Relaxed point defects in GeWMgN4 (R3)

Each is one defect in a periodic cell, named by the atoms that it adds and removes. Nearby atoms may have rearranged, and its site needn't be the most stable one. Unless it was free, the lattice is the bulk crystal's, which may come from another functional.

Al in place of one Mg atom (AlGe24Mg23N96W24, charge +1), relaxed in r2SCAN:
168
Lattice="-7.2535 12.5634 0 7.2535 12.5634 0 0 8.3756 -13.0058" pbc="T T T"
N 0.101 22.399 -12.375
N -2.416 26.38 -12.377
N 2.293 26.58 -12.37
N -2.398 17.678 -12.252
W -1.305 10.971 -12.183
N -2.438 12.444 -12.187
N 0.38 14.216 -12.211
Mg -1.698 14.345 -12.163
Mg 2.917 16.478 -12.17
N 4.937 16.799 -12.187
N 1.992 18.35 -12.205
W 5.647 18.518 -12.183
Mg -1.234 19.411 -12.177
W -4.36 20.756 -12.187
N -2.517 21 -12.193
Ge -1.734 22.669 -12.192
Ge 2.98 24.857 -12.19
Ge -1.275 27.841 -12.193
N 4.822 22.081 -12.026
N -5.059 22.454 -12.037
N 0.213 30.83 -12.033
N -0.209 11.042 -10.692
N 5.036 19.437 -10.691
N -4.84 19.768 -10.697
Ge 1.626 10.835 -10.553
N 2.336 12.53 -10.596
W 1.26 14.057 -10.57
N -4.825 16.822 -10.602
W -2.967 16.999 -10.593
Ge -5.94 18.286 -10.551
W 1.688 19.19 -10.567
N 2.47 20.889 -10.574
Mg 1.202 22.482 -10.598
N -1.979 23.532 -10.569
N 2.356 24.208 -10.57
Mg -2.901 25.392 -10.595
Mg 1.671 27.492 -10.591
N -0.399 27.625 -10.573
Ge 4.292 21.125 -10.537
N -2.338 15.261 -10.415
N 2.452 15.474 -10.412
N -0.137 19.51 -10.416
N 0.104 14.03 -9.122
N -2.417 18.006 -9.138
N 2.291 18.2 -9.122
N 1.981 9.968 -8.943
Mg -1.236 11.042 -8.915
N -2.519 12.632 -8.944
Ge -1.73 14.298 -8.944
Ge 2.982 16.479 -8.943
N 4.817 16.631 -8.931
N -6.867 18.408 -8.941
Mg 5.557 18.533 -8.924
Ge -1.275 19.467 -8.95
Mg -4.34 20.665 -8.915
N -2.321 20.983 -8.934
N 4.836 21.872 -8.9
W -1.607 22.699 -8.932
W 2.896 24.945 -8.934
W -1.307 27.717 -8.934
N 0.218 22.449 -8.787
N -2.434 26.265 -8.787
N 2.194 26.643 -8.786
Mg 1.669 19.103 -7.35
N -2.219 23.615 -7.443
N 2.434 23.941 -7.439
N -0.205 27.801 -7.448
W 1.67 10.797 -7.305
N 2.454 12.493 -7.337
Ge 4.282 12.74 -7.303
Mg 1.205 14.105 -7.344
Ge -5.626 15.031 -7.307
N -1.991 15.147 -7.316
N 2.362 15.83 -7.318
N -4.919 16.73 -7.329
Mg -2.896 17.021 -7.344
W -5.999 18.255 -7.299
N -0.395 19.253 -7.331
N 2.434 20.996 -7.313
W 4.28 21.179 -7.266
Ge 1.321 22.473 -7.316
N 4.908 19.449 -7.168
N -4.796 19.661 -7.154
N -0.173 11.069 -7.133
N 2.305 9.819 -5.87
N 0.091 5.693 -5.842
N -2.432 9.535 -5.677
Ge -1.289 11.051 -5.656
Mg -4.349 12.305 -5.669
N -2.326 12.568 -5.677
N 4.855 13.499 -5.701
N -5.261 14.169 -5.698
W -1.616 14.298 -5.687
Mg 6.024 15.229 -5.666
W 2.9 16.57 -5.683
N 4.746 16.829 -5.662
Ge 5.51 18.497 -5.683
W -1.273 19.354 -5.681
Ge -4.253 20.663 -5.688
N -2.417 20.816 -5.685
N 0.408 22.557 -5.691
Mg -1.686 22.726 -5.665
N 0.206 14.066 -5.541
N -2.388 17.89 -5.535
N 2.212 18.275 -5.548
N -2.223 15.218 -4.2
N 2.401 15.587 -4.196
N -0.148 19.476 -4.201
Mg 1.229 5.731 -4.088
N -2.072 6.875 -4.089
N 2.376 7.453 -4.069
Al -2.92 8.579 -4.077
Mg 1.714 10.742 -4.091
N -0.361 10.882 -4.053
N 2.433 12.641 -4.092
W 4.292 12.813 -4.061
Ge 1.308 14.095 -4.057
W -5.557 15.009 -4.06
N -4.765 16.699 -4.094
Ge -2.938 16.924 -4.059
Ge 1.675 19.213 -4.056
N 2.474 20.902 -4.083
W 1.293 22.418 -4.066
N -0.127 2.774 -3.904
N 4.94 11.073 -3.907
N -4.818 11.294 -3.908
N 4.835 13.835 -2.611
N -4.955 14.017 -2.611
N 0.134 22.402 -2.631
W -1.31 10.928 -2.463
N 0.375 14.204 -2.45
N -2.377 17.677 -2.454
N 2.015 18.348 -2.45
W -1.623 5.974 -2.446
W 2.915 8.193 -2.435
N -2.434 9.407 -2.431
Ge -4.283 12.299 -2.428
N -2.439 12.398 -2.443
Mg -1.707 14.327 -2.415
Ge 5.99 15.284 -2.436
Mg 2.922 16.471 -2.413
N 4.947 16.817 -2.448
Mg -1.212 19.408 -2.428
N -2.493 21.002 -2.437
Ge -1.715 22.67 -2.439
N 0.192 5.74 -2.299
N 2.213 9.892 -2.291
N -0.225 10.977 -0.972
N -2.229 6.842 -0.947
N 2.416 7.208 -0.949
N -4.833 16.831 -0.862
N 2.47 20.887 -0.865
N -0.395 2.509 -0.816
Ge 1.311 5.732 -0.81
Ge -2.966 8.546 -0.842
Ge 1.628 10.823 -0.811
N 5.293 10.976 -0.821
N -4.898 11.635 -0.82
N 2.326 12.522 -0.841
Mg 4.347 12.83 -0.831
W 1.259 14.057 -0.814
Mg -5.577 14.935 -0.833
W -2.968 16.992 -0.82
W 1.69 19.186 -0.813
Mg 1.202 22.481 -0.828
N -2.344 15.246 -0.661
N 2.454 15.474 -0.655
N -0.131 19.51 -0.656
